Relaxed surfaces of NiMg4Cu4O9 (C2/m)

Miller indices refer to the conventional cell with roughly a = 27.5 Å, b = 4.1 Å, c = 3.1 Å, beta = 92.1°. A slab's termination, or an adsorbate's site, needn't be the most stable one. Unless it was free, the lattice is the bulk crystal's, which may come from another functional.

A (80-1) slab with OH added as an adsorbate (32 Cu, 1 H, 32 Mg, 8 Ni and 73 O atoms, net moment 1 μB), relaxed in RPBE with the first 72 atoms held:
146
Lattice="8.3212 0 0 -2.0801 18.1559 0 0 0 22.7862" pbc="T T F"
O 0.001 8.02 6.085
O 4.162 8.02 6.085
Cu -0.002 10.006 6.108
Cu 4.159 10.006 6.108
O 2.082 10.088 6.076
O 6.243 10.088 6.076
O 0.003 16.112 6.113
O 4.163 16.112 6.113
O 0.002 0.004 6.165
O 4.163 0.004 6.165
Cu -0.001 18.073 6.202
Cu 4.159 18.073 6.202
Cu 2.086 12.006 6.332
Cu 6.246 12.006 6.332
Mg 2.082 8.042 6.392
Mg 6.242 8.042 6.392
Mg 2.082 16.123 6.412
Mg 6.243 16.123 6.412
Cu 0.005 1.895 6.497
Cu 4.166 1.895 6.497
O 0.002 11.94 6.547
O 4.163 11.94 6.547
Mg 0.002 14.034 6.512
O 2.082 13.978 6.485
Mg 4.163 14.034 6.512
O 6.243 13.978 6.485
Ni 0.002 6.03 6.564
O 2.082 5.955 6.584
Ni 4.162 6.03 6.564
O 6.243 5.955 6.584
O 2.083 1.84 6.725
O 6.244 1.84 6.725
O 0.002 3.84 6.796
O 4.163 3.84 6.796
Mg 2.083 3.929 6.803
Mg 6.243 3.929 6.803
O 2.082 8.136 8.546
O 6.243 8.136 8.546
O 0.001 6.098 8.598
O 4.162 6.098 8.598
O 0.002 14.101 8.601
O 4.163 14.101 8.601
O 2.083 16.128 8.561
O 6.244 16.128 8.561
Cu 0.001 8.069 8.73
Cu 4.161 8.069 8.73
Mg 2.082 6.07 8.831
Mg 6.242 6.07 8.831
Cu 0.001 16.067 8.764
Cu 4.162 16.067 8.764
O 2.082 3.947 8.928
O 6.243 3.947 8.928
Ni 0.002 3.954 8.925
Ni 4.162 3.954 8.925
Mg 0.002 11.984 8.91
Mg 4.163 11.984 8.91
Mg 2.082 14.061 8.855
Mg 6.243 14.061 8.855
Mg 2.082 1.858 9.03
Mg 6.243 1.858 9.03
Cu 2.083 10.035 8.951
Cu 6.244 10.035 8.951
Cu 2.083 18.029 9.011
Cu 6.244 18.029 9.011
O 2.082 11.971 9.131
O 6.242 11.971 9.131
O 0 9.944 9.236
O 4.161 9.944 9.236
O 0.002 1.817 9.304
O 4.163 1.817 9.304
O 0.001 17.953 9.296
O 4.162 17.953 9.296
O 0 4.102 10.989
O 4.161 4.103 10.983
O 2.083 6.124 10.987
O 6.241 6.124 10.987
O 2.083 14.137 11.039
O 6.244 14.134 11.038
O 0.002 12.103 11.154
O 4.162 12.103 11.154
Mg 2.079 4.06 11.26
Mg 6.244 4.06 11.26
Cu -0.001 6.043 11.288
Cu 4.16 6.045 11.28
Cu -0.003 14.037 11.334
Cu 4.16 14.037 11.334
Ni 0.001 1.967 11.364
O 2.073 1.976 11.353
Ni 4.162 1.978 11.356
O 6.25 1.976 11.353
Mg 0.001 10.015 11.432
Mg 4.162 10.015 11.432
Mg 2.081 12.092 11.373
Mg 6.242 12.092 11.373
Cu 2.083 8.009 11.512
Cu 6.244 8.01 11.513
Cu 6.246 16.014 11.537
Mg 0.008 18.016 11.462
Mg 4.157 18.016 11.462
Cu 2.085 16.005 11.577
O 0 7.947 11.731
O 4.161 7.948 11.732
O 2.081 9.972 11.679
O 6.242 9.974 11.68
O -0.003 15.938 11.72
O 4.168 15.938 11.72
O 6.243 17.984 11.686
O 2.082 17.969 11.82
O 4.161 2.115 13.406
Mg 2.084 1.997 13.507
Mg 6.238 1.997 13.506
O 0 2.067 13.513
O 2.08 4.087 13.553
O 6.24 4.087 13.553
O 0.007 18.12 13.633
O 4.159 18.12 13.633
O 2.082 12.132 13.719
O 6.242 12.146 13.719
Ni 6.243 18.057 13.717
Cu -0.005 4.02 13.802
Cu 4.156 4.037 13.779
Mg 2.081 10.04 13.769
Mg 6.242 10.044 13.769
O 0 10.101 13.795
O 4.164 10.1 13.796
Ni 2.082 18.129 13.806
Mg 0.001 7.956 13.878
Mg 4.163 7.957 13.879
Cu -0.005 12.071 13.949
Cu 4.157 12.071 13.949
Mg 0.008 16.041 13.867
Mg 4.158 16.041 13.867
O 0.002 5.916 14.117
O 4.162 5.923 14.129
Cu 2.087 6.012 14.087
Cu 6.249 6.012 14.087
O 2.084 16.036 14.13
O 2.08 7.973 14.174
O 6.243 7.973 14.173
O 0.011 13.992 14.196
O 4.155 13.992 14.195
Cu 2.088 14.066 14.162
Cu 6.249 14.084 14.159
O 6.244 16.073 14.178
O 4.164 0.354 15.605
H 2.091 17.65 16.062

A (80-1) slab with OH added as an adsorbate (32 Cu, 1 H, 32 Mg, 8 Ni and 73 O atoms, net moment 0.2 μB), relaxed in RPBE with the first 72 atoms held:
146
Lattice="8.3212 0 0 -2.0801 18.1559 0 0 0 22.7862" pbc="T T F"
O 0.001 8.02 6.085
O 4.162 8.02 6.085
Cu -0.002 10.006 6.108
Cu 4.159 10.006 6.108
O 2.082 10.088 6.076
O 6.243 10.088 6.076
O 0.003 16.112 6.113
O 4.163 16.112 6.113
O 0.002 0.004 6.165
O 4.163 0.004 6.165
Cu -0.001 18.073 6.202
Cu 4.159 18.073 6.202
Cu 2.086 12.006 6.332
Cu 6.246 12.006 6.332
Mg 2.082 8.042 6.392
Mg 6.242 8.042 6.392
Mg 2.082 16.123 6.412
Mg 6.243 16.123 6.412
Cu 0.005 1.895 6.497
Cu 4.166 1.895 6.497
O 0.002 11.94 6.547
O 4.163 11.94 6.547
Mg 0.002 14.034 6.512
O 2.082 13.978 6.485
Mg 4.163 14.034 6.512
O 6.243 13.978 6.485
Ni 0.002 6.03 6.564
O 2.082 5.955 6.584
Ni 4.162 6.03 6.564
O 6.243 5.955 6.584
O 2.083 1.84 6.725
O 6.244 1.84 6.725
O 0.002 3.84 6.796
O 4.163 3.84 6.796
Mg 2.083 3.929 6.803
Mg 6.243 3.929 6.803
O 2.082 8.136 8.546
O 6.243 8.136 8.546
O 0.001 6.098 8.598
O 4.162 6.098 8.598
O 0.002 14.101 8.601
O 4.163 14.101 8.601
O 2.083 16.128 8.561
O 6.244 16.128 8.561
Cu 0.001 8.069 8.73
Cu 4.161 8.069 8.73
Mg 2.082 6.07 8.831
Mg 6.242 6.07 8.831
Cu 0.001 16.067 8.764
Cu 4.162 16.067 8.764
O 2.082 3.947 8.928
O 6.243 3.947 8.928
Ni 0.002 3.954 8.925
Ni 4.162 3.954 8.925
Mg 0.002 11.984 8.91
Mg 4.163 11.984 8.91
Mg 2.082 14.061 8.855
Mg 6.243 14.061 8.855
Mg 2.082 1.858 9.03
Mg 6.243 1.858 9.03
Cu 2.083 10.035 8.951
Cu 6.244 10.035 8.951
Cu 2.083 18.029 9.011
Cu 6.244 18.029 9.011
O 2.082 11.971 9.131
O 6.242 11.971 9.131
O 0 9.944 9.236
O 4.161 9.944 9.236
O 0.002 1.817 9.304
O 4.163 1.817 9.304
O 0.001 17.953 9.296
O 4.162 17.953 9.296
O 0.005 4.089 10.96
O 4.161 4.105 10.982
O 2.097 6.124 10.986
O 6.235 6.125 10.978
O 2.086 14.115 11.041
O 6.242 14.131 11.042
O 0.003 12.1 11.156
O 4.166 12.099 11.16
Ni 4.172 1.934 11.334
O 2.139 1.968 11.324
O 6.174 1.969 11.281
Mg 6.228 4.045 11.294
Mg 2.098 4.066 11.278
Cu 0.001 6.041 11.262
Cu 4.166 6.037 11.272
Cu -0.005 14.034 11.346
Ni -0.028 1.97 11.35
Mg 0.006 10.015 11.426
Mg 4.168 10.003 11.438
Mg 2.087 12.086 11.371
Mg 6.243 12.089 11.373
Cu 4.165 14.036 11.352
Mg -0.004 18.005 11.442
Cu 2.095 8.003 11.532
Cu 6.245 8.004 11.526
Cu 2.087 15.984 11.507
Cu 6.236 16.015 11.537
Mg 4.158 18.047 11.488
O 2.078 17.912 11.598
O 0.01 7.953 11.707
O 2.093 9.973 11.689
O 6.242 9.973 11.685
O -0.011 15.937 11.734
O 4.169 15.944 11.742
O 6.238 17.995 11.674
O 4.166 7.928 11.788
O 4.15 1.838 13.285
O -0.02 2.12 13.396
O 6.467 4.162 13.449
Mg 2.134 2.032 13.467
O 1.915 4.075 13.531
Cu 0.026 4.038 13.642
Ni 2.077 18.056 13.637
O 6.248 12.148 13.724
O 2.089 12.154 13.726
Ni 6.228 18.048 13.698
O 0 18.137 13.676
O 4.148 18.139 13.702
Mg 0.029 7.968 13.847
Mg 6.255 10.046 13.77
O 0.015 10.109 13.796
Mg 2.093 10.051 13.774
O 4.171 10.104 13.834
Mg 6.116 2.086 13.855
Mg 0.004 16.052 13.883
Mg 4.155 16.053 13.893
O 0.118 5.91 14.003
Cu 6.29 6.029 13.988
Mg 4.174 7.962 13.956
Cu 0.003 12.083 13.952
Cu 4.164 12.08 13.968
Cu 2.133 5.964 14.097
O 2.083 7.956 14.162
O 6.277 7.97 14.15
O -0.002 14.006 14.205
O 4.171 14.006 14.206
Cu 2.088 14.095 14.157
Cu 6.25 14.09 14.163
O 2.077 16.101 14.19
O 6.243 16.083 14.192
O 4.075 5.991 14.453
Cu 4.658 4.381 15.117
O 5.512 2.805 15.705
H 5.08 2.328 16.425

A (80-1) slab (32 Cu, 32 Mg, 8 Ni and 72 O atoms), relaxed in RPBE with the first 72 atoms held:
144
Lattice="8.3212 0 0 -2.0801 18.1559 0 0 0 22.7862" pbc="T T F"
O 0.001 8.02 6.085
O 4.162 8.02 6.085
Cu -0.002 10.006 6.108
Cu 4.159 10.006 6.108
O 2.082 10.088 6.076
O 6.243 10.088 6.076
O 0.003 16.112 6.113
O 4.163 16.112 6.113
O 0.002 0.004 6.165
O 4.163 0.004 6.165
Cu -0.001 18.073 6.202
Cu 4.159 18.073 6.202
Cu 2.086 12.006 6.332
Cu 6.246 12.006 6.332
Mg 2.082 8.042 6.392
Mg 6.242 8.042 6.392
Mg 2.082 16.123 6.412
Mg 6.243 16.123 6.412
Cu 0.005 1.895 6.497
Cu 4.166 1.895 6.497
O 0.002 11.94 6.547
O 4.163 11.94 6.547
Mg 0.002 14.034 6.512
O 2.082 13.978 6.485
Mg 4.163 14.034 6.512
O 6.243 13.978 6.485
Ni 0.002 6.03 6.564
O 2.082 5.955 6.584
Ni 4.162 6.03 6.564
O 6.243 5.955 6.584
O 2.083 1.84 6.725
O 6.244 1.84 6.725
O 0.002 3.84 6.796
O 4.163 3.84 6.796
Mg 2.083 3.929 6.803
Mg 6.243 3.929 6.803
O 2.082 8.136 8.546
O 6.243 8.136 8.546
O 0.001 6.098 8.598
O 4.162 6.098 8.598
O 0.002 14.101 8.601
O 4.163 14.101 8.601
O 2.083 16.128 8.561
O 6.244 16.128 8.561
Cu 0.001 8.069 8.73
Cu 4.161 8.069 8.73
Mg 2.082 6.07 8.831
Mg 6.242 6.07 8.831
Cu 0.001 16.067 8.764
Cu 4.162 16.067 8.764
O 2.082 3.947 8.928
O 6.243 3.947 8.928
Ni 0.002 3.954 8.925
Ni 4.162 3.954 8.925
Mg 0.002 11.984 8.91
Mg 4.163 11.984 8.91
Mg 2.082 14.061 8.855
Mg 6.243 14.061 8.855
Mg 2.082 1.858 9.03
Mg 6.243 1.858 9.03
Cu 2.083 10.035 8.951
Cu 6.244 10.035 8.951
Cu 2.083 18.029 9.011
Cu 6.244 18.029 9.011
O 2.082 11.971 9.131
O 6.242 11.971 9.131
O 0 9.944 9.236
O 4.161 9.944 9.236
O 0.002 1.817 9.304
O 4.163 1.817 9.304
O 0.001 17.953 9.296
O 4.162 17.953 9.296
O -0.001 4.099 10.99
O 4.16 4.099 10.99
O 2.08 6.123 10.986
O 6.241 6.123 10.986
O 2.082 14.135 11.043
O 6.243 14.135 11.043
O 0.001 12.105 11.155
O 4.161 12.105 11.155
Mg 2.079 4.06 11.259
Mg 6.24 4.06 11.257
Cu -0.002 6.043 11.283
Cu 4.159 6.043 11.282
Cu -0.002 14.04 11.346
Cu 4.158 14.04 11.346
Ni 0 1.966 11.363
O 2.08 1.971 11.358
Ni 4.16 1.966 11.362
O 6.24 1.971 11.358
Mg 0 10.016 11.432
Mg 4.16 10.016 11.431
Mg 2.08 12.094 11.374
Mg 6.241 12.094 11.374
Cu 2.082 8.01 11.508
Cu 6.242 8.01 11.509
Cu 2.083 16.011 11.549
Cu 6.244 16.011 11.55
Mg 0 18.008 11.454
Mg 4.161 18.008 11.455
O -0.002 7.947 11.728
O 4.159 7.947 11.727
O 2.079 9.973 11.679
O 6.24 9.973 11.679
O 0 15.942 11.742
O 4.161 15.942 11.742
O 2.081 17.981 11.687
O 6.242 17.982 11.686
Mg 2.078 1.992 13.483
Mg 6.239 1.992 13.483
O -0.002 2.073 13.503
O 4.158 2.072 13.5
O 2.079 4.083 13.548
O 6.236 4.082 13.55
O 2.079 12.14 13.721
O 6.239 12.14 13.721
O 0 18.124 13.702
Ni 2.079 18.053 13.721
O 4.159 18.124 13.702
Ni 6.24 18.053 13.72
Cu -0.008 4.022 13.793
Cu 4.153 4.022 13.791
Mg 2.079 10.043 13.768
Mg 6.239 10.043 13.768
O -0.001 10.099 13.795
O 4.16 10.098 13.795
Mg -0.001 7.955 13.874
Mg 4.16 7.956 13.874
Mg 0 16.039 13.894
Mg 4.161 16.04 13.894
Cu -0.008 12.071 13.951
Cu 4.153 12.071 13.951
O -0.002 5.916 14.118
O 4.16 5.917 14.114
Cu 2.085 6.01 14.078
Cu 6.246 6.009 14.08
O 2.078 7.97 14.174
O 6.239 7.97 14.174
O 0 13.99 14.205
O 4.161 13.99 14.205
Cu 2.086 14.077 14.17
Cu 6.247 14.077 14.17
O 2.081 16.062 14.199
O 6.241 16.063 14.198
